Relaxed structures from a DFT study of these cases:
- an O vacancy with added 2 H near the interface of amorphous Al2O3 on bixbyite In2O3(001)
- an O vacancy near the interface of amorphous Al2O3 on bixbyite In2O3(001)

They can include metastable forms and reference structures, such as a clean host or a free molecule. Learned potentials proposed many of the starting structures, and made any amorphous part.

A periodic cell (Al44H2In48O137, charge +2), relaxed in r2SCAN:
231
Lattice="10.1571 0 0 0 10.1571 0 0 0 26.5713" pbc="T T T"
O 6.508 4.066 0.109
O 1.979 4.533 0.295
O 3.889 9.498 0.334
In 2.69 7.799 0.953
In 7.886 2.722 1.113
In 0.092 4.984 1.087
In 7.609 7.78 1.144
In 0.221 9.858 1.065
In 5.301 0.594 1.241
In 2.715 2.796 1.245
In 5.356 5.454 1.257
O 9.32 1.265 2.091
O 1.207 6.46 2.136
O 6.314 9.119 2.133
O 4.215 4.05 2.229
O 4.014 6.811 2.336
O 1.726 9.188 2.409
O 3.673 1.35 2.545
O 8.748 4.155 2.481
O 6.801 6.36 2.524
O 9.081 8.683 2.466
O 6.514 1.764 2.619
O 1.38 3.647 2.69
In 7.83 0.143 3.315
In 2.664 5.262 3.304
In 0.483 7.777 3.641
In 9.981 2.688 3.676
In 5.522 7.777 3.661
In 4.925 2.691 3.757
In 2.668 0.167 3.984
In 7.793 5.238 4.053
O 1.349 1.709 4.832
O 6.445 3.691 4.832
O 9.111 6.822 4.802
O 4.008 8.737 4.76
O 8.744 1.279 4.873
O 3.658 4.152 4.907
O 1.732 6.363 4.878
O 6.797 9.208 4.853
O 6.32 6.452 5.238
O 1.252 9.117 5.209
O 4.103 1.348 5.279
O 9.205 4.04 5.261
In 0.153 0.5 6.21
In 2.684 2.713 6.207
In 7.778 2.704 6.218
In 5.22 4.908 6.225
In 0.161 5.593 6.201
In 2.671 7.785 6.198
In 7.758 7.79 6.192
In 5.232 9.975 6.19
O 6.336 1.367 7.192
O 1.258 4.051 7.203
O 4.096 6.443 7.193
O 9.187 9.127 7.184
O 3.644 9.209 7.547
O 1.715 1.287 7.583
O 6.792 4.124 7.567
O 8.732 6.367 7.558
O 1.34 6.822 7.648
O 6.417 8.757 7.62
O 9.105 1.734 7.652
O 4.017 3.666 7.676
In 7.75 0.168 8.382
In 2.675 5.242 8.4
In 0.495 2.703 8.739
In 4.866 7.798 8.715
In 9.945 7.781 8.738
In 5.563 2.699 8.753
In 2.681 0.165 9.086
In 7.761 5.254 9.074
O 6.402 6.837 9.835
O 4.019 1.725 9.932
O 9.114 3.663 9.89
O 3.624 6.374 9.95
O 1.321 8.759 9.882
O 8.708 9.217 9.941
O 6.78 1.254 9.968
O 1.714 4.127 9.978
O 6.366 4.062 10.309
O 4.108 9.139 10.331
O 1.242 1.36 10.357
O 9.171 6.439 10.354
In 7.771 2.697 11.246
In 5.204 5.593 11.219
In 7.709 7.818 11.247
In 5.193 0.524 11.323
In 2.669 2.679 11.303
In 0.137 4.872 11.269
In 2.679 7.805 11.254
In 0.11 9.987 11.272
O 4.126 4.023 12.175
O 1.25 6.394 12.294
O 9.168 1.361 12.36
O 6.279 9.158 12.365
O 6.725 6.408 12.561
O 1.675 9.159 12.644
O 6.42 1.869 12.67
O 1.336 3.626 12.746
O 8.758 4.075 12.7
O 3.992 6.866 12.697
O 9.065 8.777 12.66
O 3.6 1.261 12.825
In 7.693 0.156 13.45
In 2.725 5.244 13.37
In 0.414 7.708 13.709
In 4.824 2.673 13.84
In 10.044 2.626 13.874
In 5.48 7.721 13.899
In 7.735 5.277 13.996
In 2.572 10.146 14.255
O 8.943 6.793 14.688
O 3.709 4.124 14.823
O 4.323 9.191 14.937
O 7.157 8.77 15.037
O 1.079 1.305 15.063
O 8.711 0.919 15.206
O 6.006 1.37 15.223
O 6.1 6.006 15.181
O 2.125 6.239 15.233
H 6.521 3.606 15.253
O 1.065 8.793 15.434
O 8.889 3.584 15.499
Al 7.554 2.153 15.8
H 6.752 9.269 15.771
Al 8.292 7.722 16.049
Al 10.152 0.061 16.095
Al 4.826 0.319 16.068
O 3.387 1.28 16.229
O 1.372 3.796 16.262
Al 2.907 4.845 16.265
Al 6.01 4.766 16.396
Al 1.86 2.063 16.686
Al 9.926 4.538 16.701
Al 1.48 7.131 16.681
O 9.991 6.319 16.975
O 9.161 8.964 16.982
O 4.569 4.124 17.136
O 7.117 7.448 17.331
O 7.484 4.787 17.439
O 5.697 9.842 17.438
O 0.643 0.997 17.524
O 7.311 2.042 17.532
O 2.624 5.966 17.661
O 1.36 8.327 18.055
O 2.374 2.828 18.381
O 9.695 3.844 18.367
Al 7.658 6.234 18.477
Al 5.881 8.228 18.539
Al 9.797 8.262 18.532
Al 4.114 3.177 18.56
Al 7.963 3.324 18.57
Al 6.492 0.802 18.663
O 4.133 7.932 18.81
Al 0.788 0.743 19.301
O 4.948 1.74 19.284
Al 2.618 8.665 19.281
Al 1.061 3.616 19.362
Al 3.216 6.11 19.395
O 6.248 6.597 19.412
O 8.944 6.971 19.497
O 6.819 9.413 19.554
O 2.475 0.227 19.692
O 6.859 3.95 19.745
O 4.213 4.52 19.683
O 9.721 9.63 19.674
O 7.69 1.528 19.95
O 0.335 2.208 20.213
O 1.789 4.952 20.206
O 2.169 7.349 20.342
Al 5.937 5.375 20.654
Al 8.187 9.893 20.697
Al 3.961 0.987 20.759
Al 6.519 2.61 20.956
O 4.329 6.265 21.218
Al 8.585 6.822 21.326
O 3.131 2.463 21.495
Al 3.754 4.213 21.466
Al 9.338 2.307 21.648
O 5.585 1.236 21.703
Al 1.671 6.179 21.675
O 5.482 3.958 21.823
O 7.329 5.703 21.755
O 7.879 8.414 21.803
O 3.758 9.517 21.756
O 9.137 0.581 22.037
O 10.066 6.147 22.046
O 7.812 2.994 22.094
Al 3.997 7.727 22.189
O 0.195 3.431 22.549
O 2.517 4.679 22.645
Al 1.869 2.871 22.838
O 1.487 0.989 22.912
O 2.42 7.362 22.881
Al 6.971 4.257 23.121
Al 2.937 0.015 23.188
Al 0.007 0.092 23.409
Al 6.939 8.32 23.37
Al 5.74 1.206 23.474
Al 9.976 4.984 23.451
O 5.221 7.766 23.491
O 0.118 8.588 23.946
O 6.909 10.05 23.985
O 4.109 0.962 24.091
O 6.189 2.751 24.153
O 8.448 4.688 24.195
O 6.14 5.422 24.171
O 7.963 7.393 24.436
O 1.71 3.164 24.614
O 0.898 5.881 24.577
Al 1.774 7.73 24.562
O 2.504 9.384 24.649
O 9.51 1.089 24.778
Al 4.846 6.388 24.898
Al 2.356 4.894 25.198
O 4.132 4.61 25.299
Al 7.495 5.815 25.29
Al 7.939 0.39 25.38
Al 9.455 7.807 25.402
O 3.154 6.837 25.469
Al 0.495 2.278 25.582
Al 5.293 3.293 25.576
Al 3.244 0.504 25.744
O 6.037 6.763 26.294
O 0.892 8.101 26.318
O 8.62 9.183 26.307
O 4.238 2.032 26.423
O 1.609 1.191 26.532
O 6.95 1.215 26.511
O 8.808 6.371 26.548
O 9.611 3.256 26.555

A periodic cell (Al44H2In48O137, charge +3, net moment 1 μB), relaxed in r2SCAN:
231
Lattice="10.1571 0 0 0 10.1571 0 0 0 26.5713" pbc="T T T"
O 6.514 4.055 0.116
O 1.986 4.528 0.307
O 3.893 9.481 0.343
In 2.691 7.789 0.951
In 7.893 2.713 1.114
In 0.096 4.977 1.093
In 7.614 7.774 1.146
In 0.226 9.849 1.066
In 5.302 0.586 1.245
In 2.721 2.787 1.248
In 5.365 5.448 1.265
O 9.328 1.261 2.096
O 1.207 6.457 2.145
O 6.32 9.117 2.139
O 4.218 4.048 2.231
O 4.016 6.81 2.339
O 1.73 9.187 2.416
O 8.75 4.153 2.487
O 6.803 6.362 2.531
O 9.082 8.681 2.471
O 3.68 1.349 2.551
O 6.518 1.764 2.625
O 1.387 3.645 2.696
In 7.836 0.146 3.314
In 2.664 5.267 3.302
In 0.488 7.785 3.642
In 9.981 2.694 3.674
In 5.518 7.786 3.658
In 4.934 2.697 3.755
In 2.667 0.177 3.984
In 7.8 5.25 4.053
O 1.35 1.723 4.838
O 6.446 3.709 4.84
O 9.114 6.839 4.813
O 4.011 8.752 4.77
O 8.744 1.292 4.877
O 3.662 4.172 4.907
O 1.74 6.378 4.889
O 6.796 9.226 4.862
O 6.323 6.472 5.243
O 1.25 9.133 5.219
O 4.102 1.368 5.284
O 9.21 4.057 5.27
In 0.154 0.521 6.205
In 2.685 2.74 6.194
In 7.781 2.724 6.212
In 5.217 4.936 6.213
In 0.162 5.617 6.202
In 2.671 7.809 6.201
In 7.757 7.813 6.188
In 5.235 9.997 6.186
O 6.336 1.393 7.191
O 1.266 4.084 7.211
O 4.106 6.475 7.21
O 9.182 9.158 7.195
O 1.716 1.325 7.586
O 6.79 4.157 7.579
O 8.729 6.401 7.57
O 6.424 8.779 7.64
O 3.648 9.242 7.559
O 9.108 1.762 7.656
O 4.016 3.699 7.673
O 1.342 6.85 7.665
In 7.754 0.202 8.377
In 2.686 5.277 8.396
In 0.5 2.74 8.724
In 5.57 2.746 8.733
In 4.865 7.836 8.718
In 9.939 7.823 8.73
In 2.687 0.224 9.077
In 7.743 5.298 9.071
O 6.797 1.325 9.947
O 4.019 1.81 9.946
O 9.113 3.714 9.866
O 6.388 6.877 9.895
O 1.308 8.826 9.86
O 1.73 4.173 9.991
O 3.631 6.411 9.974
O 8.702 9.27 9.977
O 4.104 9.201 10.34
O 1.251 1.427 10.373
O 6.345 4.112 10.357
O 9.145 6.492 10.358
In 7.798 2.752 11.234
In 0.134 4.926 11.228
In 2.652 7.867 11.215
In 5.21 0.603 11.272
In 2.67 2.753 11.323
In 5.202 5.653 11.259
In 7.705 7.841 11.262
In 0.11 10.052 11.259
O 1.23 6.458 12.223
O 4.104 4.153 12.342
O 6.297 9.239 12.307
O 9.202 1.421 12.401
O 6.471 1.85 12.634
O 1.65 9.223 12.621
O 8.79 4.182 12.669
O 6.655 6.49 12.73
O 3.928 6.942 12.72
O 9.016 8.793 12.7
O 3.639 1.421 12.831
O 1.363 3.728 12.776
In 7.721 0.223 13.424
In 2.649 5.358 13.405
In 0.352 7.717 13.636
In 4.969 2.808 13.791
In 5.371 7.981 13.775
In 10.013 2.796 13.873
In 7.598 5.153 14.084
In 2.518 0.18 14.182
H 5.168 5.639 14.515
O 8.849 6.685 14.871
O 4.271 9.371 14.874
O 0.951 1.414 15.013
O 7.003 8.829 15.031
O 1.743 6.614 15.089
O 3.371 4.527 15.21
O 8.576 0.774 15.332
O 5.951 1.569 15.262
O 5.566 6.046 15.303
O 0.936 9.037 15.281
O 8.555 3.511 15.421
H 6.567 9.303 15.78
Al 7.516 2.079 15.917
Al 10.102 0.179 16.045
Al 8.069 7.774 15.993
Al 4.757 0.464 16.063
O 3.264 1.341 16.107
O 0.984 3.75 16.116
Al 1.965 5.241 16.288
Al 0.944 7.636 16.427
Al 4.546 5.039 16.465
Al 1.774 2.148 16.642
Al 9.608 4.493 16.839
O 9.356 8.574 16.927
O 0.411 6.013 17.073
O 5.146 3.622 17.174
O 7.001 7.431 17.3
O 5.686 9.898 17.368
O 0.621 0.974 17.502
O 7.952 4.864 17.488
O 3.228 5.701 17.513
O 7.437 1.958 17.637
O 1.388 8.334 18.009
O 2.4 2.872 18.254
O 9.769 3.619 18.425
Al 4.2 3.082 18.514
Al 7.606 6.235 18.471
Al 5.849 8.213 18.527
Al 7.99 3.351 18.585
Al 6.5 0.779 18.697
Al 9.868 8.194 18.671
O 4.132 7.912 18.775
Al 2.635 8.637 19.25
Al 0.797 0.708 19.291
O 4.939 1.632 19.314
Al 1.118 3.534 19.378
Al 3.333 6.059 19.399
O 6.196 6.54 19.388
O 8.923 6.936 19.488
O 6.833 9.351 19.502
O 2.48 0.191 19.659
O 4.269 4.42 19.675
O 9.713 9.613 19.67
O 6.875 3.895 19.761
O 7.67 1.425 20.056
O 1.851 4.923 20.121
O 0.423 2.131 20.272
O 2.136 7.299 20.251
Al 5.943 5.306 20.646
Al 8.167 9.869 20.726
Al 3.976 0.933 20.774
Al 6.536 2.56 20.997
O 4.312 6.251 21.147
Al 8.581 6.781 21.345
Al 3.763 4.12 21.44
O 3.129 2.4 21.487
Al 1.692 6.131 21.626
O 5.579 1.2 21.741
Al 9.353 2.256 21.661
O 7.321 5.67 21.746
O 3.752 9.475 21.747
O 5.488 3.922 21.841
O 7.865 8.378 21.796
O 10.082 6.102 22.011
O 9.157 0.529 22.058
O 7.831 2.962 22.119
Al 4.01 7.689 22.184
O 0.202 3.4 22.547
O 2.519 4.636 22.581
Al 1.871 2.836 22.841
O 2.421 7.322 22.838
O 1.499 0.963 22.938
Al 6.985 4.221 23.142
Al 2.947 10.14 23.192
Al 0.024 0.061 23.432
Al 9.995 4.954 23.443
Al 6.942 8.294 23.382
Al 5.744 1.177 23.505
O 5.229 7.724 23.477
O 0.13 8.55 23.946
O 6.912 10.019 24
O 4.109 0.933 24.104
O 6.201 2.724 24.171
O 8.466 4.673 24.195
O 6.155 5.395 24.178
O 7.976 7.369 24.435
Al 1.78 7.69 24.539
O 1.713 3.161 24.613
O 0.916 5.862 24.561
O 2.52 9.338 24.645
O 9.518 1.067 24.789
Al 4.855 6.353 24.902
Al 2.365 4.884 25.214
O 4.138 4.584 25.293
Al 7.508 5.794 25.297
Al 7.946 0.372 25.389
Al 9.466 7.786 25.41
O 3.159 6.805 25.454
Al 0.501 2.267 25.584
Al 5.3 3.273 25.588
Al 3.243 0.477 25.748
O 6.042 6.748 26.294
O 0.9 8.081 26.322
O 8.629 9.163 26.31
O 4.242 2.014 26.429
O 1.616 1.174 26.527
O 6.959 1.199 26.52
O 9.621 3.245 26.561
O 8.815 6.355 26.554

A periodic cell (Al44H2In48O137, charge +4), relaxed in r2SCAN:
231
Lattice="10.1571 0 0 0 10.1571 0 0 0 26.5713" pbc="T T T"
O 9.541 3.199 0.043
O 8.836 6.296 0.017
O 6.484 4.002 0.132
O 1.92 4.442 0.226
O 3.849 9.478 0.323
In 2.681 7.79 0.961
In 0.192 9.819 1.042
In 7.838 2.658 1.141
In 0.077 4.919 1.125
In 7.6 7.742 1.128
In 5.271 0.554 1.237
In 2.7 2.762 1.212
In 5.368 5.42 1.288
O 9.312 1.219 2.092
O 1.206 6.435 2.121
O 6.3 9.086 2.123
O 4.179 4.029 2.212
O 4.003 6.794 2.331
O 1.702 9.183 2.399
O 3.644 1.335 2.527
O 8.709 4.114 2.508
O 6.793 6.347 2.536
O 9.062 8.648 2.453
O 6.481 1.726 2.629
O 1.356 3.632 2.662
In 7.817 0.111 3.305
In 2.643 5.252 3.295
In 0.469 7.766 3.626
In 4.901 2.682 3.743
In 9.954 2.678 3.665
In 5.497 7.774 3.651
In 2.636 0.17 3.972
In 7.78 5.238 4.06
O 1.324 1.722 4.824
O 6.411 3.701 4.829
O 9.092 6.832 4.804
O 3.985 8.745 4.759
O 8.713 1.281 4.863
O 3.635 4.165 4.894
O 1.717 6.37 4.878
O 6.768 9.216 4.854
O 6.296 6.467 5.24
O 1.223 9.126 5.202
O 4.068 1.361 5.269
O 9.19 4.047 5.276
In 0.125 0.518 6.186
In 2.654 2.739 6.183
In 7.749 2.718 6.196
In 5.186 4.935 6.201
In 0.138 5.615 6.195
In 2.646 7.807 6.189
In 7.731 7.811 6.176
In 5.205 9.993 6.172
O 6.298 1.395 7.178
O 1.246 4.092 7.212
O 4.084 6.477 7.219
O 9.152 9.161 7.18
O 1.681 1.328 7.569
O 9.073 1.759 7.636
O 6.758 4.163 7.568
O 8.705 6.41 7.554
O 6.396 8.78 7.634
O 3.62 9.243 7.552
O 3.981 3.705 7.659
O 1.321 6.854 7.658
In 7.722 0.209 8.356
In 2.666 5.287 8.393
In 0.455 2.749 8.697
In 5.534 2.758 8.708
In 4.838 7.842 8.715
In 9.919 7.842 8.705
In 7.709 5.321 9.047
In 2.65 0.229 9.057
O 9.083 3.751 9.82
O 6.768 1.353 9.925
O 3.978 1.834 9.942
O 6.361 6.895 9.905
O 1.285 8.834 9.852
O 1.717 4.197 9.996
O 3.599 6.412 10.014
O 8.668 9.295 9.963
O 1.205 1.444 10.34
O 6.289 4.138 10.341
O 9.13 6.537 10.325
O 4.077 9.207 10.33
In 5.194 0.613 11.214
In 7.754 2.803 11.199
In 0.12 4.987 11.181
In 2.621 7.897 11.236
In 7.692 7.864 11.247
In 0.078 10.068 11.235
In 2.602 2.752 11.306
In 5.186 5.672 11.276
O 9.133 1.46 12.328
O 1.192 6.499 12.284
O 6.264 9.275 12.306
O 4.16 4.152 12.485
O 8.761 4.316 12.546
O 6.403 1.888 12.614
O 1.623 9.272 12.608
O 6.639 6.53 12.74
O 8.987 8.825 12.69
O 3.533 1.383 12.771
O 1.325 3.741 12.769
O 3.905 6.948 12.764
In 7.693 0.25 13.395
In 2.595 5.359 13.387
In 0.34 7.815 13.693
In 4.841 2.654 13.775
In 9.842 2.857 13.798
In 5.337 8.053 13.772
In 7.736 5.337 14.082
In 2.44 0.276 14.215
H 5.202 5.629 14.364
O 8.073 3.481 14.946
O 8.915 6.794 14.946
O 4.205 9.384 14.924
O 0.864 1.689 15.059
O 6.938 8.762 15.104
O 8.485 0.865 15.249
O 3.287 4.66 15.222
O 5.71 5.784 15.177
O 0.974 9.28 15.223
O 5.805 1.561 15.259
O 1.604 6.796 15.257
Al 7.375 2.154 15.828
H 6.495 9.277 15.813
Al 9.993 0.303 16.028
Al 4.674 0.455 16.141
O 3.191 1.393 16.105
Al 8.092 7.816 16.127
Al 2.049 5.467 16.337
O 0.971 4.041 16.439
Al 4.593 5.019 16.393
Al 0.893 7.981 16.494
Al 1.722 2.276 16.702
O 9.387 8.792 16.754
O 5.153 3.579 17.072
O 8.228 4.866 17.423
O 0.562 1.074 17.48
O 7.505 2.051 17.544
Al 9.943 4.83 17.496
O 3.371 5.792 17.496
O 7.077 7.321 17.457
O 5.691 9.967 17.46
O 0.581 6.422 17.566
O 1.556 8.689 17.978
O 2.481 2.863 18.328
Al 4.266 3.13 18.484
Al 6.641 0.898 18.664
Al 8.127 3.314 18.68
Al 7.6 6.005 18.685
Al 6.045 8.242 18.678
O 9.902 3.783 18.897
O 4.289 7.868 18.877
Al 0.879 0.404 19.126
Al 0.359 7.57 19.103
Al 2.83 8.689 19.194
O 5.123 1.791 19.379
Al 3.458 6.079 19.357
O 7.058 9.529 19.535
O 2.684 0.218 19.592
O 7.075 4.396 19.572
O 4.418 4.518 19.57
Al 1.287 3.29 19.681
O 9.064 6.649 19.661
O 6.392 6.799 19.722
O 9.952 9.206 19.739
O 7.8 1.89 19.899
O 1.963 7.269 20.003
O 0.475 1.764 20.168
O 2.076 4.832 20.243
Al 3.999 0.95 20.728
Al 5.986 5.377 20.731
Al 8.441 9.446 20.723
Al 6.456 2.543 21.009
O 4.219 6.261 21.145
O 3.046 2.428 21.319
Al 3.7 4.167 21.327
Al 9.228 2.142 21.365
Al 8.647 6.53 21.458
O 5.567 1.151 21.722
O 5.441 3.889 21.715
Al 1.746 6.015 21.71
O 3.75 9.438 21.735
O 7.961 8.16 21.846
O 9.092 0.431 21.946
O 7.31 5.555 21.94
O 7.784 2.872 22.118
O 0.2 3.333 22.122
O 0.017 5.95 22.103
Al 4.033 7.686 22.235
Al 1.782 2.79 22.728
O 2.555 4.569 22.663
O 2.408 7.317 22.775
O 1.474 0.96 22.942
Al 7.08 4.121 23.206
Al 2.921 10.133 23.155
Al 10.115 0.07 23.382
Al 6.99 8.173 23.399
Al 5.743 1.106 23.491
Al 10.153 4.715 23.531
O 5.276 7.594 23.474
O 0.127 8.575 23.928
O 4.067 0.968 24.039
O 6.885 9.915 23.982
O 6.21 2.645 24.165
O 8.562 4.539 24.232
O 6.199 5.238 24.275
O 1.233 3.356 24.408
O 8.012 7.248 24.451
Al 1.773 7.698 24.512
O 0.886 5.958 24.593
O 2.578 9.294 24.596
O 9.425 1.057 24.729
Al 4.889 6.262 24.91
O 4.08 4.521 25.232
Al 2.348 4.994 25.21
Al 7.575 5.681 25.337
Al 7.908 0.297 25.38
O 3.173 6.769 25.408
Al 9.506 7.7 25.39
Al 0.363 2.274 25.55
Al 5.289 3.256 25.552
Al 3.225 0.472 25.71
O 6.044 6.697 26.302
O 0.923 8.099 26.305
O 8.631 9.094 26.275
O 1.593 1.22 26.385
O 4.231 1.988 26.395
O 6.938 1.12 26.525

A periodic cell (Al44H2In48O137, charge +2), relaxed in r2SCAN:
231
Lattice="10.1571 0 0 0 10.1571 0 0 0 26.5713" pbc="T T T"
O 6.445 3.982 0.091
O 1.971 4.469 0.282
O 3.857 9.414 0.34
In 2.653 7.725 0.953
In 7.857 2.665 1.111
In 0.078 4.921 1.087
In 0.201 9.795 1.066
In 5.335 5.409 1.239
In 7.618 7.711 1.154
In 5.266 0.514 1.258
In 2.68 2.732 1.266
O 9.3 1.214 2.073
O 1.189 6.405 2.128
O 6.308 9.049 2.119
O 4.196 3.994 2.21
O 4.001 6.757 2.32
O 1.712 9.135 2.406
O 3.655 1.296 2.548
O 8.724 4.101 2.468
O 6.784 6.297 2.502
O 9.075 8.628 2.462
O 6.492 1.702 2.613
O 1.351 3.61 2.682
In 7.822 0.095 3.317
In 2.656 5.214 3.31
In 9.966 2.639 3.682
In 0.483 7.732 3.651
In 5.513 7.727 3.663
In 4.922 2.651 3.757
In 2.66 0.121 3.995
In 7.79 5.194 4.053
O 1.351 1.677 4.827
O 6.448 3.65 4.826
O 9.108 6.779 4.792
O 4.005 8.697 4.753
O 6.793 9.161 4.839
O 8.744 1.237 4.864
O 3.664 4.116 4.895
O 1.735 6.331 4.874
O 6.323 6.412 5.223
O 1.251 9.081 5.21
O 4.103 1.312 5.27
O 9.211 4.004 5.253
In 0.164 0.471 6.219
In 2.697 2.684 6.212
In 7.787 2.671 6.226
In 5.226 4.875 6.231
In 0.165 5.557 6.212
In 2.676 7.754 6.211
In 7.765 7.755 6.193
In 5.242 9.95 6.189
O 6.348 1.343 7.177
O 1.283 4.028 7.201
O 4.11 6.421 7.193
O 9.194 9.093 7.178
O 8.742 6.339 7.548
O 3.658 9.191 7.539
O 1.739 1.262 7.575
O 9.134 1.705 7.64
O 6.808 4.108 7.563
O 1.347 6.792 7.648
O 6.428 8.732 7.605
O 4.036 3.645 7.673
In 7.768 0.141 8.38
In 2.697 5.226 8.419
In 0.532 2.68 8.745
In 4.881 7.79 8.718
In 9.952 7.756 8.748
In 5.602 2.696 8.769
In 2.728 0.175 9.091
In 7.777 5.234 9.081
O 9.149 3.653 9.841
O 6.429 6.834 9.828
O 1.347 8.757 9.85
O 6.832 1.26 9.931
O 4.067 1.73 9.935
O 1.737 4.122 9.992
O 3.646 6.392 9.955
O 8.719 9.191 9.951
O 6.408 4.056 10.347
O 9.177 6.422 10.348
O 4.141 9.155 10.328
O 1.307 1.361 10.361
In 7.875 2.671 11.235
In 5.247 5.65 11.236
In 2.695 7.826 11.248
In 0.147 9.968 11.244
In 5.258 0.522 11.33
In 2.737 2.698 11.328
In 0.151 4.86 11.276
In 7.718 7.782 11.289
O 4.112 4.141 12.139
O 1.234 6.425 12.268
O 9.29 1.326 12.367
O 6.296 9.136 12.394
O 6.579 1.712 12.603
O 6.672 6.462 12.633
O 9.104 8.735 12.65
O 1.677 9.168 12.62
O 8.873 4.049 12.67
O 3.786 1.44 12.844
O 1.435 3.636 12.807
O 3.966 6.983 12.756
In 2.709 5.325 13.342
In 7.787 0.096 13.438
In 5.284 3.011 13.677
In 0.34 7.62 13.741
In 10.107 2.634 13.869
In 7.457 5.018 13.986
In 5.469 7.806 13.996
In 2.671 0.073 14.055
O 8.782 6.614 14.637
O 3.893 4.398 14.821
H 4.641 5.13 14.986
O 4.378 9.541 14.985
O 1.308 1.323 15.111
O 7.217 8.739 15.07
O 8.872 0.892 15.152
O 2.121 6.269 15.24
O 6.143 1.74 15.306
O 1.092 8.76 15.391
O 5.492 6.207 15.507
O 8.938 3.514 15.589
H 6.856 9.272 15.81
Al 7.788 2.096 15.889
Al 0.108 0.035 16.061
Al 4.929 0.671 16.091
Al 8.405 7.59 16.089
O 1.434 3.863 16.271
Al 2.929 4.945 16.323
Al 1.495 7.242 16.64
Al 9.95 4.629 16.656
O 3.643 1.695 16.758
Al 1.885 2.124 16.75
O 10.002 6.422 16.846
O 9.189 8.995 16.917
Al 5.762 5.497 17.102
O 4.493 4.236 17.206
O 5.946 10.033 17.279
O 7.17 7.49 17.4
O 0.665 1 17.5
O 7.496 4.986 17.492
O 7.553 2.021 17.621
O 2.639 6.092 17.694
O 1.375 8.413 18.033
O 9.671 3.974 18.336
Al 5.863 8.476 18.263
Al 4.027 2.936 18.37
Al 7.927 3.531 18.428
O 2.22 2.828 18.479
Al 9.822 8.439 18.481
Al 6.612 0.831 18.698
O 4.208 8.469 18.683
O 5.671 6.239 18.751
Al 7.561 6.367 18.777
Al 2.636 8.723 19.25
Al 0.797 0.836 19.293
O 4.96 1.629 19.313
Al 0.939 3.661 19.371
Al 3.102 5.934 19.438
O 9.062 7.164 19.417
O 6.883 9.332 19.474
O 6.652 3.706 19.583
O 4.051 4.275 19.716
O 9.731 9.733 19.678
O 2.416 0.262 19.762
O 7.659 1.388 20.124
O 0.229 2.257 20.209
O 1.625 5.033 20.16
Al 5.714 5.181 20.304
O 2.28 7.367 20.329
O 7.333 5.927 20.589
Al 3.942 0.897 20.742
Al 8.183 9.861 20.704
Al 6.46 2.52 20.928
O 4.343 6.229 21.039
Al 8.659 6.895 21.167
Al 3.753 4.02 21.507
O 3.119 2.333 21.595
Al 9.243 2.253 21.618
Al 1.617 6.142 21.655
O 5.537 1.193 21.754
O 5.509 3.966 21.802
O 7.869 8.368 21.809
O 3.734 9.468 21.76
O 7.757 3.051 22.042
O 9.98 6.09 22.022
O 9.091 0.543 22.093
Al 3.947 7.663 22.052
O 0.127 3.348 22.565
O 2.467 4.608 22.557
Al 1.801 2.781 22.84
O 2.4 7.28 22.846
O 1.444 0.917 22.953
Al 2.901 10.103 23.186
Al 6.85 3.991 23.257
Al 10.125 0.036 23.432
Al 9.915 4.905 23.429
O 5.178 7.689 23.39
Al 6.891 8.268 23.35
Al 5.672 1.078 23.499
O 0.093 8.518 23.933
O 6.129 5.396 24.024
O 6.862 9.968 24.009
O 4.059 0.877 24.131
O 6.124 2.624 24.199
O 8.372 4.608 24.159
O 7.936 7.332 24.39
O 0.855 5.8 24.535
Al 1.749 7.649 24.535
O 1.676 3.107 24.608
O 2.479 9.29 24.642
O 9.467 1.02 24.808
Al 4.802 6.3 24.809
O 4.114 4.51 25.196
Al 2.329 4.83 25.183
Al 7.444 5.783 25.239
Al 7.902 0.313 25.4
O 3.118 6.726 25.422
Al 9.428 7.737 25.384
Al 0.465 2.218 25.583
Al 5.21 3.178 25.626
Al 3.192 0.409 25.755
O 5.991 6.659 26.21
O 0.866 8.015 26.303
O 8.591 9.101 26.301
O 4.178 1.943 26.447
O 1.571 1.118 26.528
O 6.907 1.151 26.514
O 9.578 3.213 26.538
O 8.766 6.304 26.511
